Relaxed structures from a DFT study of interstitial Si at the Si core of the Frank partial of vacancy type in SiC (P63mc)

They can include metastable forms and reference structures, such as a clean host or a free molecule. Learned potentials proposed many of the starting structures, and made any amorphous part.

The defect in the dipole's cell (C360Si361), relaxed in r2SCAN:
721
Lattice="15.9459 -19.0004 0.0069 16.0182 19.0004 0.1043 0 0 12.3107" pbc="T T T"
Si 21.267 -10.887 0.045
C 15.934 -9.072 0.032
Si 19.471 -8.437 0.046
C 14.189 -6.487 0.046
C 21.25 -9.001 0.051
Si 24.799 -8.047 0.068
C 19.474 -6.551 0.062
Si 15.974 -5.93 0.06
Si 21.229 -5.872 0.066
C 16.018 -4.061 0.087
C 21.242 -4.008 0.078
C 10.702 -3.707 0.062
Si 17.78 -3.44 0.088
Si 12.54 -3.335 0.09
Si 22.981 -3.328 0.074
C 17.851 -1.568 0.113
C 23.138 -1.435 0.087
Si 16.117 -0.936 0.129
Si 21.339 -0.913 0.096
C 16.116 0.929 0.148
C 21.282 0.912 0.104
Si 24.465 1.276 0.149
Si 19.544 1.541 0.116
C 8.99 2.866 0.116
C 14.291 3.411 0.142
C 19.495 3.416 0.111
Si 10.734 3.747 0.144
Si 21.257 3.974 0.107
Si 16.031 4.056 0.125
C 10.691 5.606 0.109
Si 7.123 5.746 0.066
C 21.281 5.843 0.095
C 16.011 5.93 0.106
Si 12.46 6.375 0.109
Si 17.773 6.567 0.098
C 7.13 7.652 0.065
C 12.47 8.254 0.093
C 17.77 8.461 0.085
Si 10.662 8.681 0.085
Si 15.993 9.077 0.087
C 10.664 10.562 0.069
C 12.681 -1.51 0.164
Si 10.973 -0.868 0.22
Si 14.382 1.551 0.179
C 11.037 0.92 0.278
Si 9.219 1.025 0.391
Si 6.362 0.229 1.229
C 7.995 -3.319 1.411
Si 4.461 -2.306 1.431
C 4.503 -0.357 1.36
C 16.799 -16.75 1.494
C 18.627 -14.199 1.53
C 13.248 -14.028 1.524
Si 15.044 -13.481 1.53
C 9.735 -11.092 1.532
Si 13.292 -10.816 1.547
C 7.945 -8.384 1.511
Si 11.512 -8.144 1.545
C 6.163 -5.675 1.484
Si 7.967 -5.225 1.469
C 2.632 -2.903 1.463
Si 0.811 0.327 1.459
C 6.356 2.285 1.484
Si 2.678 2.88 1.484
Si 20.414 -13.518 1.552
C 15.048 -11.565 1.55
C 20.405 -11.59 1.576
Si 18.611 -10.996 1.565
C 18.596 -9.098 1.579
C 13.265 -8.926 1.559
C 23.924 -8.752 1.603
Si 16.828 -8.456 1.576
Si 22.117 -8.31 1.594
C 16.837 -6.568 1.595
C 22.114 -6.443 1.603
C 11.514 -6.263 1.558
Si 18.603 -5.938 1.602
Si 13.332 -5.831 1.587
Si 23.863 -5.718 1.605
C 18.636 -4.066 1.62
C 13.387 -3.983 1.625
C 23.841 -3.899 1.608
Si 15.169 -3.418 1.629
Si 20.386 -3.406 1.618
Si 9.813 -3.011 1.604
Si 25.486 -2.97 1.605
C 29.113 -2.929 1.604
C 20.478 -1.546 1.634
Si 24.229 -1.087 1.607
Si 18.72 -0.939 1.645
C 30.918 -0.303 1.593
C 25.372 0.433 1.584
Si 27.24 0.537 1.618
C 27.393 2.534 1.619
Si 29.208 3.038 1.616
Si 8.042 3.309 1.63
C 22.112 3.345 1.641
Si 23.892 3.802 1.626
Si 18.643 4.049 1.649
C 8.034 5.219 1.617
C 23.942 5.652 1.624
C 18.643 5.928 1.637
Si 25.762 6.012 1.629
Si 9.781 6.098 1.641
Si 15.127 6.536 1.643
Si 20.417 6.504 1.63
C 9.8 7.982 1.626
Si 7.984 8.372 1.606
C 15.124 8.424 1.628
C 20.418 8.388 1.621
Si 23.996 8.728 1.623
Si 13.33 8.942 1.628
Si 18.657 9.075 1.621
C 13.319 10.844 1.614
C 18.641 10.975 1.61
Si 11.509 11.301 1.608
Si 22.201 11.414 1.608
Si 16.858 11.632 1.61
C 11.493 13.22 1.6
C 16.841 13.555 1.598
Si 13.216 14.089 1.601
Si 18.639 14.172 1.589
Si 14.98 16.757 1.588
C 15.259 -1.555 1.664
Si 13.537 -0.914 1.699
C 13.558 0.927 1.727
C 18.698 0.925 1.66
Si 22.246 1.48 1.66
Si 16.959 1.561 1.677
C 11.678 3.323 1.693
C 16.894 3.438 1.663
Si 13.409 3.991 1.678
C 13.373 5.842 1.651
C 9.944 -1.178 1.789
Si 11.822 1.508 1.789
C 8.761 -0.07 2.041
C 7.284 -0.563 2.614
Si 7.18 -2.512 2.906
Si 3.579 0.306 2.933
C 14.059 -16.687 3.045
Si 15.89 -16.093 3.04
Si 8.846 -7.848 3.05
C 8.829 -5.95 3.026
Si 5.312 -4.949 3.017
C 5.346 -3.005 2.979
C 1.737 -0.324 2.981
Si 24.514 1.248 3.045
C 3.598 2.238 3.012
Si 5.414 2.908 3.032
C 15.924 -14.169 3.064
Si 17.723 -13.554 3.072
Si 12.392 -13.29 3.066
C 17.721 -11.636 3.097
C 12.39 -11.378 3.081
Si 15.947 -10.967 3.093
Si 21.267 -10.887 3.122
Si 10.641 -10.565 3.073
C 15.934 -9.073 3.109
C 21.25 -9.001 3.127
C 10.6 -8.675 3.079
Si 14.176 -8.364 3.104
Si 19.471 -8.437 3.123
Si 24.799 -8.045 3.143
C 19.474 -6.55 3.138
C 14.189 -6.487 3.123
C 24.8 -6.177 3.141
Si 15.973 -5.93 3.136
Si 21.23 -5.872 3.142
Si 10.656 -5.571 3.096
Si 26.516 -5.261 3.146
C 10.702 -3.707 3.14
Si 22.983 -3.326 3.145
C 26.487 -3.327 3.146
Si 28.162 -2.328 3.145
C 23.146 -1.431 3.144
C 28.098 -0.267 3.15
Si 29.987 0.359 3.138
C 5.391 4.871 3.083
Si 7.123 5.747 3.144
C 7.13 7.653 3.143
C 10.665 10.564 3.148
C 21.303 10.845 3.149
Si 19.538 11.584 3.146
C 14.146 13.497 3.142
C 19.528 13.505 3.131
Si 15.93 14.188 3.136
C 15.908 16.118 3.125
Si 17.735 16.751 3.106
C 16.016 -4.061 3.162
C 21.243 -4.007 3.152
Si 17.778 -3.44 3.159
Si 12.541 -3.335 3.168
C 17.846 -1.568 3.174
C 12.681 -1.51 3.242
Si 16.114 -0.935 3.198
Si 21.345 -0.914 3.172
C 16.112 0.929 3.215
C 21.284 0.915 3.206
Si 19.542 1.544 3.2
C 8.99 2.866 3.193
C 24.72 3.092 3.159
Si 26.556 3.331 3.159
C 14.291 3.411 3.218
C 19.493 3.418 3.187
Si 10.734 3.747 3.221
Si 21.252 3.979 3.171
Si 16.03 4.056 3.2
C 26.613 5.255 3.165
C 10.691 5.606 3.187
C 21.28 5.846 3.166
C 16.011 5.93 3.183
Si 23.076 6.334 3.158
Si 12.46 6.376 3.186
Si 17.773 6.568 3.174
C 23.078 8.208 3.159
C 12.47 8.255 3.17
C 17.769 8.462 3.163
Si 10.662 8.682 3.163
Si 21.322 8.954 3.158
Si 15.993 9.078 3.164
C 15.974 10.982 3.152
Si 14.174 11.554 3.151
Si 10.973 -0.868 3.297
Si 14.38 1.551 3.251
C 11.037 0.92 3.354
Si 9.219 1.025 3.468
Si 6.361 0.229 4.306
C 4.501 -0.357 4.437
Si 7.968 -5.225 4.547
C 7.995 -3.319 4.489
C 2.631 -2.902 4.541
Si 4.461 -2.306 4.508
Si 0.815 0.327 4.531
C 16.8 -16.749 4.57
C 18.628 -14.199 4.607
C 13.242 -14.034 4.602
Si 15.041 -13.484 4.607
Si 20.415 -13.518 4.629
C 15.046 -11.567 4.628
C 9.734 -11.095 4.609
Si 18.611 -10.996 4.641
Si 13.29 -10.818 4.623
C 13.265 -8.928 4.637
C 7.944 -8.387 4.589
Si 11.512 -8.145 4.623
C 11.514 -6.264 4.636
C 6.163 -5.676 4.562
C 6.356 2.285 4.561
Si 2.679 2.881 4.561
C 20.405 -11.589 4.653
C 18.596 -9.099 4.655
C 23.924 -8.749 4.681
Si 16.827 -8.457 4.652
Si 22.116 -8.312 4.67
C 16.834 -6.57 4.672
C 22.111 -6.446 4.679
Si 18.598 -5.942 4.678
Si 13.333 -5.831 4.664
Si 23.861 -5.727 4.678
C 18.625 -4.072 4.694
C 13.388 -3.982 4.702
C 23.836 -3.915 4.679
Si 15.171 -3.418 4.706
Si 20.37 -3.416 4.686
Si 9.813 -3.01 4.682
Si 25.476 -2.976 4.684
C 29.113 -2.928 4.683
C 15.263 -1.554 4.74
C 20.437 -1.559 4.683
Si 24.189 -1.117 4.686
Si 18.695 -0.94 4.709
C 30.931 -0.302 4.661
C 25.276 0.432 4.672
Si 27.202 0.536 4.678
C 18.668 0.925 4.729
Si 16.94 1.562 4.748
C 27.38 2.522 4.692
Si 29.202 3.032 4.69
Si 8.042 3.309 4.707
C 16.891 3.439 4.739
C 22.087 3.37 4.716
Si 23.877 3.813 4.68
Si 18.64 4.052 4.725
C 8.034 5.219 4.694
C 23.936 5.656 4.691
C 13.373 5.842 4.728
C 18.642 5.929 4.715
Si 25.758 6.008 4.702
Si 9.78 6.098 4.718
Si 15.127 6.537 4.72
Si 20.419 6.499 4.707
C 9.799 7.981 4.703
Si 7.984 8.373 4.684
C 15.123 8.424 4.706
C 20.42 8.385 4.699
Si 23.995 8.723 4.7
Si 13.329 8.943 4.706
Si 18.657 9.073 4.699
C 13.317 10.845 4.692
C 18.642 10.974 4.688
Si 11.507 11.304 4.688
Si 22.201 11.413 4.686
Si 16.859 11.632 4.688
C 11.489 13.227 4.683
C 16.842 13.556 4.676
Si 13.216 14.091 4.681
Si 18.64 14.172 4.667
Si 14.983 16.758 4.665
Si 13.539 -0.914 4.776
C 13.559 0.927 4.803
Si 22.139 1.517 4.784
C 11.677 3.323 4.77
Si 13.408 3.991 4.755
C 9.945 -1.178 4.867
Si 11.822 1.508 4.866
C 8.761 -0.069 5.119
C 7.284 -0.562 5.691
Si 7.18 -2.512 5.983
Si 3.58 0.307 6.011
Si 24.29 1.337 5.986
C 14.067 -16.68 6.12
Si 15.897 -16.088 6.116
C 15.927 -14.166 6.141
Si 17.725 -13.552 6.149
Si 12.389 -13.291 6.143
Si 8.845 -7.85 6.127
C 8.829 -5.951 6.103
Si 5.312 -4.949 6.094
C 5.346 -3.005 6.056
C 1.737 -0.323 6.058
C 3.599 2.239 6.09
Si 5.414 2.909 6.109
C 17.722 -11.635 6.175
C 12.387 -11.38 6.159
Si 15.948 -10.965 6.17
Si 21.267 -10.887 6.2
Si 10.638 -10.568 6.151
C 15.934 -9.072 6.186
C 21.249 -9 6.205
C 10.599 -8.677 6.157
Si 14.176 -8.364 6.18
Si 19.468 -8.44 6.2
Si 24.797 -8.042 6.224
C 19.467 -6.556 6.215
C 14.188 -6.487 6.201
C 24.794 -6.17 6.224
Si 15.973 -5.93 6.213
Si 21.219 -5.881 6.217
Si 10.656 -5.571 6.174
Si 26.511 -5.255 6.232
C 16.016 -4.061 6.24
C 21.217 -4.024 6.225
C 10.703 -3.707 6.217
Si 17.778 -3.442 6.238
Si 22.945 -3.354 6.198
Si 12.542 -3.335 6.245
C 26.475 -3.304 6.232
Si 28.166 -2.329 6.222
C 23.03 -1.496 6.156
Si 21.27 -0.94 6.219
C 28.146 -0.25 6.194
Si 30.018 0.367 6.199
C 24.701 3.112 6.21
Si 26.542 3.332 6.215
C 5.391 4.871 6.16
C 26.608 5.249 6.241
Si 7.123 5.746 6.221
Si 23.076 6.323 6.239
C 7.129 7.652 6.219
C 23.078 8.199 6.238
C 12.469 8.254 6.248
C 17.77 8.461 6.241
Si 10.661 8.681 6.24
Si 21.322 8.951 6.236
Si 15.993 9.077 6.242
C 10.661 10.562 6.224
C 21.304 10.843 6.226
C 15.975 10.981 6.229
Si 14.175 11.551 6.228
Si 19.539 11.584 6.224
C 14.148 13.495 6.218
C 19.528 13.505 6.208
Si 15.931 14.188 6.214
C 15.909 16.119 6.204
Si 17.736 16.752 6.184
C 17.85 -1.569 6.256
C 12.683 -1.51 6.319
Si 16.114 -0.935 6.278
C 16.106 0.93 6.295
C 21.192 0.895 6.267
Si 19.483 1.546 6.274
Si 14.376 1.551 6.33
C 8.99 2.866 6.271
C 14.289 3.411 6.296
C 19.484 3.418 6.268
Si 10.734 3.747 6.299
Si 21.248 3.976 6.258
Si 16.028 4.056 6.278
C 10.691 5.606 6.264
C 21.278 5.84 6.253
C 16.011 5.93 6.261
Si 12.46 6.376 6.264
Si 17.772 6.568 6.253
Si 10.974 -0.868 6.375
C 11.039 0.92 6.432
Si 9.22 1.025 6.546
Si 6.362 0.23 7.383
C 4.502 -0.357 7.514
C 16.804 -16.746 7.648
C 6.163 -5.676 7.64
Si 7.968 -5.225 7.624
C 7.996 -3.319 7.566
C 2.632 -2.902 7.618
Si 4.461 -2.306 7.586
Si 0.82 0.33 7.611
C 6.356 2.285 7.638
Si 2.682 2.882 7.638
C 18.63 -14.197 7.684
C 13.254 -14.017 7.68
Si 15.051 -13.473 7.684
Si 20.416 -13.517 7.707
C 15.05 -11.561 7.705
C 20.405 -11.589 7.731
C 9.731 -11.102 7.687
Si 18.612 -10.996 7.719
Si 13.291 -10.818 7.701
C 18.595 -9.099 7.734
C 13.265 -8.927 7.714
Si 16.827 -8.457 7.73
C 7.944 -8.389 7.666
Si 22.115 -8.31 7.748
Si 11.512 -8.145 7.7
C 11.514 -6.264 7.713
Si 13.333 -5.83 7.742
Si 25.439 -2.92 7.744
Si 23.877 -1.082 7.748
C 30.93 -0.297 7.744
Si 27.462 0.649 7.733
Si 18.64 14.172 7.744
Si 14.986 16.76 7.745
C 23.921 -8.753 7.757
C 16.833 -6.57 7.75
C 22.108 -6.442 7.757
Si 18.597 -5.944 7.757
Si 23.855 -5.709 7.759
C 18.625 -4.072 7.775
C 13.389 -3.982 7.78
C 23.812 -3.878 7.76
Si 15.172 -3.418 7.785
Si 20.372 -3.422 7.772
Si 9.814 -3.01 7.76
C 29.115 -2.932 7.757
C 15.264 -1.554 7.821
C 20.449 -1.562 7.786
Si 18.696 -0.943 7.8
C 23.866 0.755 7.758
C 18.652 0.922 7.816
Si 22.058 1.435 7.798
Si 16.929 1.56 7.833
C 27.4 2.577 7.762
Si 29.231 3.063 7.765
Si 8.042 3.309 7.785
C 11.677 3.323 7.848
C 22.101 3.301 7.793
C 16.887 3.438 7.819
Si 23.881 3.779 7.772
Si 13.408 3.991 7.833
Si 18.636 4.052 7.807
C 8.034 5.219 7.772
C 23.931 5.631 7.777
C 13.373 5.842 7.806
C 18.641 5.929 7.794
Si 25.754 5.999 7.782
Si 9.78 6.097 7.796
Si 15.127 6.536 7.799
Si 20.417 6.501 7.787
C 9.799 7.981 7.781
Si 7.983 8.37 7.76
C 15.125 8.422 7.784
C 20.419 8.386 7.777
Si 23.994 8.721 7.778
Si 13.331 8.94 7.784
Si 18.657 9.073 7.777
C 13.32 10.84 7.769
C 18.642 10.974 7.766
Si 11.51 11.294 7.76
Si 22.202 11.413 7.764
Si 16.859 11.631 7.766
C 11.495 13.207 7.75
C 16.842 13.555 7.754
Si 13.215 14.079 7.754
C 9.946 -1.178 7.944
Si 13.54 -0.914 7.855
C 13.559 0.927 7.883
Si 11.822 1.508 7.945
C 8.762 -0.069 8.196
C 7.284 -0.562 8.769
Si 26.109 -0.543 9.045
C 5.347 -3.004 9.134
Si 7.181 -2.512 9.061
C 1.74 -0.322 9.138
Si 3.582 0.307 9.089
C 14.079 -16.664 9.201
Si 15.907 -16.079 9.196
C 15.933 -14.159 9.219
Si 17.729 -13.548 9.228
Si 12.393 -13.286 9.221
C 12.389 -11.377 9.237
Si 15.949 -10.963 9.249
Si 10.639 -10.566 9.227
C 10.6 -8.676 9.232
Si 8.845 -7.85 9.204
C 8.829 -5.95 9.18
Si 5.312 -4.949 9.172
C 3.6 2.24 9.168
Si 5.415 2.909 9.188
C 5.391 4.872 9.238
C 17.724 -11.633 9.253
Si 21.267 -10.887 9.277
C 15.935 -9.071 9.265
C 21.25 -9 9.283
Si 14.176 -8.363 9.258
Si 19.468 -8.44 9.278
Si 24.793 -8.051 9.296
C 19.467 -6.556 9.294
C 14.188 -6.487 9.279
C 24.787 -6.184 9.294
Si 15.973 -5.93 9.292
Si 21.22 -5.882 9.299
Si 10.656 -5.571 9.251
Si 26.499 -5.294 9.285
C 16.017 -4.061 9.32
C 21.22 -4.024 9.313
C 10.703 -3.707 9.295
Si 17.778 -3.442 9.32
Si 22.952 -3.358 9.325
C 26.459 -3.362 9.271
Si 12.542 -3.335 9.324
Si 28.175 -2.374 9.302
C 17.851 -1.569 9.343
Si 21.281 -0.939 9.348
C 28.231 -0.223 9.346
Si 30.062 0.387 9.307
C 21.211 0.895 9.347
C 8.99 2.866 9.349
C 24.706 3.135 9.337
Si 26.546 3.335 9.318
C 19.489 3.416 9.343
Si 21.255 3.969 9.334
C 26.613 5.251 9.321
C 10.691 5.606 9.342
Si 7.123 5.746 9.299
C 21.281 5.836 9.322
C 16.011 5.93 9.34
Si 23.077 6.324 9.319
Si 12.46 6.375 9.342
Si 17.772 6.568 9.332
C 7.129 7.653 9.298
C 23.078 8.2 9.316
C 12.47 8.253 9.326
C 17.77 8.461 9.319
Si 10.661 8.68 9.318
Si 21.323 8.951 9.314
Si 15.993 9.076 9.32
C 10.661 10.561 9.301
C 21.304 10.843 9.304
C 15.975 10.981 9.307
Si 14.175 11.55 9.305
Si 19.539 11.584 9.302
C 14.147 13.494 9.296
C 19.528 13.505 9.286
Si 15.93 14.187 9.291
C 15.91 16.119 9.28
Si 17.738 16.752 9.262
C 12.683 -1.51 9.398
C 23.051 -1.499 9.363
Si 16.115 -0.936 9.361
C 16.107 0.929 9.381
Si 19.496 1.542 9.352
Si 14.377 1.551 9.412
C 14.289 3.411 9.375
Si 10.734 3.747 9.377
Si 16.029 4.056 9.359
Si 10.975 -0.868 9.453
C 11.039 0.92 9.511
Si 24.257 1.382 9.521
Si 9.22 1.025 9.624
Si 6.361 0.23 10.461
C 7.995 -3.319 10.643
C 4.501 -0.357 10.593
C 16.806 -16.746 10.727
C 7.944 -8.387 10.743
C 6.163 -5.676 10.717
Si 7.968 -5.225 10.701
C 2.632 -2.902 10.696
Si 4.461 -2.306 10.664
Si 0.828 0.33 10.696
C 6.356 2.285 10.717
Si 2.683 2.883 10.717
C 18.63 -14.196 10.763
C 13.25 -14.023 10.757
Si 15.048 -13.476 10.762
Si 20.416 -13.517 10.785
C 15.049 -11.563 10.783
C 20.406 -11.588 10.809
C 9.737 -11.092 10.765
Si 18.613 -10.995 10.798
Si 13.292 -10.815 10.779
C 18.596 -9.098 10.813
C 13.265 -8.926 10.791
C 23.923 -8.752 10.837
Si 16.827 -8.456 10.809
Si 22.115 -8.313 10.828
Si 11.512 -8.145 10.777
C 16.835 -6.569 10.829
C 22.11 -6.447 10.836
C 11.514 -6.264 10.791
Si 18.599 -5.942 10.836
Si 13.333 -5.831 10.82
Si 23.86 -5.729 10.841
C 23.835 -3.915 10.846
Si 9.813 -3.01 10.837
Si 25.482 -2.986 10.825
C 29.115 -2.937 10.841
C 30.951 -0.296 10.834
C 25.306 0.436 10.78
Si 22.179 1.501 10.848
C 8.034 5.219 10.85
Si 7.984 8.371 10.839
C 13.318 10.842 10.846
C 18.642 10.973 10.843
Si 11.508 11.297 10.839
Si 22.201 11.414 10.841
Si 16.859 11.631 10.843
C 11.488 13.216 10.826
C 16.842 13.555 10.831
Si 13.215 14.078 10.835
Si 18.64 14.172 10.822
Si 14.988 16.76 10.82
C 18.627 -4.072 10.856
C 13.388 -3.982 10.859
Si 15.171 -3.418 10.864
Si 20.373 -3.417 10.859
C 15.264 -1.554 10.901
C 20.447 -1.56 10.886
Si 24.179 -1.125 10.853
Si 13.54 -0.915 10.934
Si 18.701 -0.941 10.887
Si 27.298 0.622 10.923
C 18.673 0.924 10.898
Si 16.944 1.561 10.914
C 27.396 2.553 10.857
Si 29.226 3.053 10.85
Si 8.042 3.309 10.863
C 11.677 3.322 10.927
C 16.893 3.438 10.897
C 22.101 3.361 10.876
Si 23.884 3.827 10.883
Si 13.408 3.99 10.912
Si 18.643 4.05 10.885
C 23.939 5.665 10.867
C 13.373 5.842 10.884
C 18.643 5.927 10.871
Si 25.762 6.013 10.864
Si 9.78 6.097 10.874
Si 15.127 6.536 10.877
Si 20.421 6.497 10.864
C 9.799 7.981 10.859
C 15.124 8.423 10.862
C 20.421 8.383 10.854
Si 23.995 8.723 10.856
Si 13.33 8.941 10.861
Si 18.658 9.072 10.855
C 9.944 -1.178 11.022
C 13.559 0.927 10.963
Si 11.823 1.508 11.024
C 8.761 -0.069 11.274
C 7.284 -0.562 11.846
Si 7.18 -2.512 12.139
Si 5.312 -4.949 12.249
C 5.346 -3.004 12.211
C 1.742 -0.323 12.22
Si 3.582 0.307 12.169
C 3.599 2.239 12.246
C 14.066 -16.681 12.277
Si 15.897 -16.089 12.273
C 15.927 -14.166 12.296
Si 17.725 -13.552 12.305
Si 12.397 -13.283 12.301
C 17.723 -11.635 12.331
C 12.393 -11.374 12.315
Si 15.948 -10.965 12.327
Si 10.642 -10.563 12.306
C 10.6 -8.674 12.311
Si 14.176 -8.363 12.336
Si 8.846 -7.848 12.281
C 8.829 -5.95 12.258
Si 10.656 -5.571 12.329
Si 5.414 2.909 12.266
C 5.391 4.871 12.317
Si 17.737 16.751 12.34
C 24.799 -6.178 12.378
Si 26.516 -5.265 12.375
C 26.489 -3.326 12.369
Si 28.164 -2.338 12.376
C 28.121 -0.256 12.389
Si 30.012 0.367 12.371
C 24.735 3.111 12.397
Si 26.56 3.35 12.407
C 26.62 5.266 12.4
Si 23.077 6.335 12.403
C 23.078 8.209 12.396
Si 21.322 8.954 12.392
C 21.303 10.845 12.381
C 15.975 10.981 12.385
Si 14.175 11.551 12.384
Si 19.538 11.584 12.379
C 14.147 13.494 12.374
C 19.528 13.506 12.364
Si 15.93 14.187 12.369
C 15.908 16.118 12.358
